Relaxed crystal structures

SrCd2 (Fd-3m), relaxed in r2SCAN:
{"group": "Fd-3m", "origin": 2, "cell": {"a": 8.729}, "sites": [["Sr", "8b", 0.375, 0.375, 0.375], ["Cd", "16c", 0, 0, 0]]}

SrHgCd (P-6m2), relaxed in r2SCAN:
{"group": "P-6m2", "cell": {"a": 5.01, "c": 4.002}, "sites": [["Sr", "1a", 0, 0, 0], ["Cd", "1d", "1/3", "2/3", 0.5], ["Hg", "1f", "2/3", "1/3", 0.5]]}

SrCd3 (P63/mmc), relaxed in r2SCAN:
{"group": "P6_3/mmc", "cell": {"a": 7.124, "c": 5}, "sites": [["Sr", "2c", "1/3", "2/3", 0.25], ["Cd", "6h", 0.8538, 0.7076, 0.25]]}

SrCdBi (P-6m2), relaxed in r2SCAN:
{"group": "P-6m2", "cell": {"a": 4.99, "c": 4.647}, "sites": [["Sr", "1a", 0, 0, 0], ["Cd", "1d", "1/3", "2/3", 0.5], ["Bi", "1f", "2/3", "1/3", 0.5]]}

CaCd2 (P6/mmm), relaxed in r2SCAN:
{"group": "P6/mmm", "cell": {"a": 4.959, "c": 3.65}, "sites": [["Ca", "1a", 0, 0, 0], ["Cd", "2d", "1/3", "2/3", 0.5]]}

SrCdIn (P63/mmc), relaxed in r2SCAN:
{"group": "P6_3/mmc", "cell": {"a": 5.051, "c": 8.031}, "sites": [["Sr", "2a", 0, 0, 0], ["Cd", "2c", "1/3", "2/3", 0.25], ["In", "2d", "1/3", "2/3", 0.75]]}
